Relaxed point defects in La3Sb5O12 (I-43m)

Each is one defect in a periodic cell, named by the atoms that it adds and removes. Nearby atoms may have rearranged, and its site needn't be the most stable one. Unless it was free, the lattice is the bulk crystal's, which may come from another functional.

Zn in place of one Sb atom (La12O48Sb19Zn, charge -1), loosely relaxed in r2SCAN:
80
Lattice="0 0 -11.1922 0 11.1922 0 11.1922 0 0" pbc="T T T"
Sb 8.042 0.017 -11.179
La 5.546 2.799 -11.165
La 2.804 5.54 -11.169
Sb 0.022 8.038 -11.174
O 4.291 1.09 -10.101
O 1.092 4.29 -10.102
O 10.129 6.803 -10.106
O 6.81 10.125 -10.108
O 6.722 4.508 -9.985
O 4.512 6.717 -9.989
O 7.467 1.536 -9.658
O 9.654 3.677 -9.668
O 1.54 7.457 -9.656
O 3.682 9.651 -9.671
O 4.123 4.121 -9.396
O 7.147 7.141 -9.351
Sb 5.558 5.556 -8.792
La 5.549 0.028 -8.393
Sb 8.377 2.802 -8.39
La 0.032 5.544 -8.389
Sb 2.805 8.373 -8.393
Sb 8.393 8.387 -8.409
Sb 11.187 11.185 -8.088
Zn 3.22 3.217 -7.973
O 9.656 1.523 -7.522
O 1.529 9.653 -7.522
O 4.126 1.799 -7.069
O 1.803 4.126 -7.068
O 9.284 7.119 -7.131
O 7.122 9.275 -7.132
O 1.095 1.093 -6.913
O 10.12 10.115 -6.834
O 6.722 1.21 -6.684
O 9.939 4.507 -6.685
O 1.223 6.722 -6.686
O 4.512 9.936 -6.687
La 2.803 0.027 -5.655
La 0.034 2.802 -5.653
Sb 5.561 2.406 -5.634
Sb 2.416 5.561 -5.632
Sb 8.717 5.593 -5.599
La 11.191 8.4 -5.595
Sb 5.597 8.712 -5.601
La 8.405 11.184 -5.595
O 4.511 1.209 -4.475
O 1.22 4.509 -4.473
O 9.945 6.677 -4.515
O 6.678 9.945 -4.519
O 10.132 1.089 -4.394
O 1.092 10.128 -4.393
O 7.145 1.84 -4.054
O 9.283 4.061 -4.074
O 1.849 7.141 -4.054
O 4.067 9.276 -4.074
O 1.541 1.539 -3.736
O 9.673 9.667 -3.693
Sb 0.024 0.021 -3.16
Sb 2.804 2.8 -2.816
Sb 8.391 2.783 -2.807
La 11.185 5.592 -2.793
Sb 2.789 8.389 -2.805
Sb 8.402 8.398 -2.799
La 5.6 11.185 -2.794
Sb 5.594 5.588 -2.479
O 7.118 4.056 -1.919
O 4.063 7.115 -1.922
O 3.681 1.523 -1.54
O 1.526 3.671 -1.539
O 9.671 7.506 -1.526
O 7.502 9.668 -1.53
O 4.51 4.504 -1.254
O 6.676 6.674 -1.252
O 6.809 1.088 -1.069
O 10.116 4.356 -1.078
O 1.088 6.801 -1.067
O 4.351 10.113 -1.08
Sb 11.186 3.107 -0.004
La 8.401 5.599 -0.01
La 5.598 8.399 -0.01
Sb 3.107 11.187 -0.004

Zn in place of one Sb atom (La12O48Sb19Zn, charge +1), loosely relaxed in r2SCAN:
80
Lattice="0 0 -11.1922 0 11.1922 0 11.1922 0 0" pbc="T T T"
Sb 2.898 0.012 -11.182
Sb 7.971 0.007 -11.186
La 5.504 2.784 -11.179
Sb 0.001 8.239 -11.17
O 4.26 1.005 -10.188
O 1.091 4.403 -10.172
O 10.21 6.835 -10.207
O 6.693 10.108 -10.17
O 6.722 4.496 -10.025
O 4.529 6.713 -10.037
O 3.612 9.67 -9.755
O 7.453 1.511 -9.682
O 9.671 3.68 -9.696
O 1.519 7.521 -9.746
O 4.106 4.132 -9.453
O 7.159 7.133 -9.392
Sb 5.57 5.547 -8.821
La 5.501 0.011 -8.406
Sb 8.398 2.772 -8.419
La 0.013 5.577 -8.412
Sb 2.786 8.387 -8.44
Sb 8.392 8.369 -8.418
Zn 3.248 3.187 -8.008
Sb 11.189 11.165 -8.027
O 9.669 1.496 -7.511
O 1.548 9.619 -7.45
O 9.309 7.107 -7.157
O 4.101 1.738 -7.066
O 1.802 4.097 -7.097
O 7.107 9.234 -7.126
O 1.087 1.017 -6.785
O 10.156 10.08 -6.752
O 6.717 1.167 -6.699
O 9.957 4.485 -6.706
O 1.229 6.711 -6.666
O 4.49 9.902 -6.67
Sb 5.562 2.368 -5.652
Sb 2.439 5.479 -5.715
Sb 5.65 8.682 -5.66
La 0.012 2.779 -5.612
Sb 8.752 5.579 -5.61
La 2.806 11.147 -5.565
La 8.407 11.179 -5.56
La 0.077 8.39 -5.512
O 4.52 1.158 -4.482
O 1.229 4.525 -4.483
O 10.025 6.647 -4.54
O 6.651 9.925 -4.515
O 10.209 0.987 -4.35
O 7.152 1.8 -4.058
O 9.306 4.03 -4.088
O 1.851 7.207 -3.985
O 3.998 9.301 -4.003
O 1.519 1.445 -3.669
O 1.358 9.838 -3.672
O 9.743 9.673 -3.639
Sb -0.001 0.024 -2.945
Sb 2.786 2.75 -2.804
Sb 8.387 2.773 -2.823
La 0.083 5.679 -2.8
Sb 2.756 8.428 -2.764
Sb 8.433 8.4 -2.793
La 5.511 11.11 -2.804
Sb 5.646 5.532 -2.513
O 7.101 4.064 -1.96
O 3.997 7.186 -1.892
O 1.549 3.74 -1.573
O 7.425 9.63 -1.567
O 3.616 1.438 -1.522
O 9.739 7.55 -1.518
O 1.36 7.511 -1.354
O 3.634 9.822 -1.37
O 4.492 4.523 -1.284
O 6.652 6.679 -1.275
O 6.695 1.026 -1.086
O 10.16 4.437 -1.114
La 5.51 8.392 -0.09
Sb -0.001 3.163 -0.025
La 2.807 5.625 -0.04
La 8.411 5.631 -0.02

Zn in place of one Sb atom (La12O48Sb19Zn, atomic moments summing to 0.8 μB), loosely relaxed in r2SCAN:
80
Lattice="0 0 -11.1922 0 11.1922 0 11.1922 0 0" pbc="T T T"
Sb 8.015 0.018 -11.176
La 5.524 2.796 -11.161
La 2.796 5.561 -11.181
Sb 0.009 8.087 -11.172
O 4.289 1.053 -10.137
O 1.071 4.348 -10.132
O 10.14 6.808 -10.131
O 6.765 10.123 -10.127
O 6.718 4.502 -9.994
O 4.512 6.716 -10.009
O 7.459 1.527 -9.668
O 9.656 3.677 -9.676
O 1.519 7.477 -9.669
O 3.657 9.658 -9.685
O 4.109 4.119 -9.417
O 7.144 7.135 -9.362
Sb 5.553 5.552 -8.806
La 5.524 0.028 -8.396
Sb 8.378 2.791 -8.401
La 0.016 5.559 -8.394
Sb 2.793 8.375 -8.4
Sb 8.398 8.376 -8.424
Sb 11.18 11.183 -8.071
Zn 3.232 3.197 -7.995
O 9.653 1.512 -7.519
O 1.529 9.639 -7.486
O 4.109 1.775 -7.072
O 1.804 4.103 -7.09
O 9.283 7.111 -7.145
O 7.117 9.257 -7.139
O 1.071 1.06 -6.85
O 10.117 10.104 -6.816
O 6.716 1.194 -6.69
O 9.933 4.496 -6.694
O 1.214 6.712 -6.667
O 4.504 9.921 -6.678
Sb 2.413 5.502 -5.689
Sb 5.653 8.701 -5.664
La 2.793 0.009 -5.633
Sb 5.553 2.385 -5.64
La 0.015 2.796 -5.636
Sb 8.72 5.585 -5.605
La -0.001 8.403 -5.582
La 8.399 11.184 -5.584
O 4.509 1.184 -4.477
O 1.211 4.526 -4.482
O 9.961 6.665 -4.527
O 6.659 9.937 -4.524
O 10.143 1.059 -4.385
O 1.172 10.033 -4.2
O 7.142 1.827 -4.056
O 9.282 4.044 -4.081
O 4.042 9.286 -4.056
O 1.843 7.166 -4.028
O 1.518 1.523 -3.712
O 9.674 9.669 -3.682
Sb 0.01 0.018 -3.104
Sb 2.791 2.793 -2.814
Sb 8.396 2.765 -2.815
La 11.189 5.612 -2.791
Sb 2.836 8.348 -2.844
Sb 8.397 8.394 -2.799
La 5.577 11.167 -2.793
Sb 5.652 5.525 -2.49
O 7.114 4.049 -1.934
O 4.041 7.134 -1.909
O 1.527 3.711 -1.553
O 3.655 1.508 -1.531
O 9.671 7.515 -1.519
O 7.461 9.652 -1.544
O 4.505 4.514 -1.266
O 6.659 6.667 -1.257
O 1.169 6.991 -1.158
O 4.133 10.007 -1.185
O 6.764 1.068 -1.07
O 10.118 4.379 -1.087
Sb 11.18 3.125 -0.007
La 8.398 5.606 -0.007
La 5.577 8.399 -0.028
Sb 3.04 11.186 -0.004

Zn in place of one Sb atom (La12O48Sb19Zn, charge +3), loosely relaxed in r2SCAN:
80
Lattice="0 0 -11.1922 0 11.1922 0 11.1922 0 0" pbc="T T T"
Sb 0.022 2.995 -11.17
La 5.427 2.79 -11.096
O 10.31 6.744 -10.23
O 6.557 10.17 -10.171
O 6.646 4.501 -9.979
O 4.506 6.66 -10.019
O 1.343 3.8 -9.811
O 1.583 7.521 -9.772
O 3.675 9.785 -9.786
O 3.482 1.454 -9.737
O 9.708 3.657 -9.688
O 7.374 1.547 -9.647
O 3.991 4.082 -9.282
O 7.14 7.12 -9.319
Sb 5.623 5.636 -8.748
Sb 2.812 8.505 -8.505
La 5.427 0.098 -8.401
Sb 2.779 2.778 -8.413
Sb 8.407 2.778 -8.415
La 0.054 5.552 -8.398
Sb 8.378 8.396 -8.397
Sb 0.018 0.025 -8.197
O 9.704 1.505 -7.533
O 1.582 9.771 -7.52
O 1.341 1.383 -7.392
O 1.894 4.03 -7.163
O 3.99 1.913 -7.108
O 9.341 7.148 -7.148
O 7.138 9.316 -7.122
O 6.645 1.219 -6.691
O 10.028 4.521 -6.67
O 1.255 6.674 -6.676
O 4.506 10.019 -6.661
O 10.314 10.232 -6.741
La 8.412 0.001 -5.596
Sb 5.621 2.446 -5.555
La 0.055 2.796 -5.64
Sb 2.495 5.594 -5.601
Sb 8.776 5.596 -5.595
La 0.053 8.397 -5.551
Sb 5.623 8.747 -5.638
La 2.784 11.191 -5.595
O 4.504 1.173 -4.533
O 1.256 4.519 -4.521
O 10.028 6.67 -4.519
O 6.647 9.977 -4.503
O 10.311 0.966 -4.448
O 7.138 1.873 -4.07
O 3.992 9.282 -4.082
O 9.342 4.044 -4.043
O 1.895 7.162 -4.032
O 1.341 9.81 -3.802
O 1.582 1.424 -3.674
O 9.709 9.688 -3.657
Sb 0.022 11.172 -2.995
Sb 8.379 2.795 -2.796
La 0.058 5.64 -2.795
Sb 2.779 8.413 -2.779
Sb 8.408 8.418 -2.775
La 5.426 11.094 -2.792
Sb 2.815 2.689 -2.691
Sb 5.622 5.554 -2.447
O 7.137 4.069 -1.874
O 3.991 7.109 -1.912
O 9.706 7.534 -1.504
O 7.376 9.649 -1.546
O 3.48 9.735 -1.456
O 3.675 1.409 -1.409
O 1.582 3.671 -1.425
O 1.339 7.392 -1.384
O 4.504 4.532 -1.174
O 6.646 6.69 -1.219
O 6.555 1.021 -1.022
O 10.316 4.45 -0.964
La 5.426 8.401 -0.1
Zn 3.216 0.001 0
Sb 7.891 0.001 0
La 2.783 5.597 -0.002
La 8.414 5.593 -0.004
Sb 0.019 8.196 -0.024

Zn in place of one Sb atom (La12O48Sb19Zn, charge +2, atomic moments summing to 0.8 μB), loosely relaxed in r2SCAN:
80
Lattice="0 0 -11.1922 0 11.1922 0 11.1922 0 0" pbc="T T T"
Sb 7.947 0.005 -11.19
Sb 0.025 2.954 -11.183
La 8.42 5.557 -11.179
Sb 0.025 8.044 -11.169
La 5.451 2.783 -11.095
La 2.79 5.528 -11.139
O 10.194 6.742 -10.106
O 6.626 10.18 -10.15
O 6.654 4.493 -9.958
O 4.513 6.658 -9.976
O 3.531 1.435 -9.754
O 1.355 3.742 -9.816
O 9.734 3.643 -9.675
O 3.701 9.734 -9.73
O 7.408 1.553 -9.64
O 1.568 7.446 -9.644
O 4.01 4.054 -9.281
O 7.137 7.108 -9.29
Sb 5.638 5.635 -8.724
La 5.451 0.098 -8.407
Sb 2.787 2.765 -8.425
Sb 8.425 2.786 -8.407
La 0.088 5.531 -8.377
Sb 8.406 8.386 -8.409
Sb 2.828 8.471 -8.447
Sb 0.023 0.015 -8.234
O 9.73 1.518 -7.545
O 1.559 9.768 -7.548
O 1.353 1.376 -7.436
O 1.902 4.01 -7.182
O 4.008 1.91 -7.135
O 9.336 7.159 -7.128
O 7.152 9.326 -7.147
O 10.248 10.218 -6.83
O 6.653 1.24 -6.699
O 10.037 4.541 -6.651
O 1.261 6.677 -6.657
O 4.534 10.022 -6.682
La 2.789 0.053 -5.663
La 0.087 2.816 -5.658
Sb 5.662 8.762 -5.666
La 8.418 0.016 -5.631
Sb 5.634 2.47 -5.556
Sb 8.783 5.618 -5.577
La 0.029 8.428 -5.594
Sb 2.498 5.673 -5.522
O 4.511 1.215 -4.535
O 1.26 4.539 -4.517
O 10.019 6.695 -4.499
O 6.681 9.989 -4.53
O 10.194 1.089 -4.446
O 1.164 10.109 -4.311
O 7.134 1.904 -4.082
O 4.056 9.315 -4.105
O 9.334 4.067 -4.034
O 1.934 7.178 -4.02
O 1.564 1.55 -3.743
O 9.684 9.701 -3.683
Sb 0.025 0.027 -3.142
Sb 8.406 2.786 -2.806
La 0.027 5.598 -2.767
Sb 2.939 8.428 -2.765
Sb 8.418 8.417 -2.776
La 5.496 11.14 -2.801
Sb 2.828 2.745 -2.722
Sb 5.662 5.527 -2.432
O 7.152 4.045 -1.863
O 4.057 7.087 -1.883
O 3.7 1.462 -1.459
O 9.684 7.511 -1.492
O 7.43 9.667 -1.529
O 1.561 3.646 -1.425
O 3.908 9.823 -1.37
O 4.534 4.511 -1.172
O 6.681 6.662 -1.203
O 1.166 6.876 -1.086
O 6.623 1.042 -1.012
O 10.25 4.359 -0.977
La 5.496 8.392 -0.054
Zn 3.352 11.19 -0.001
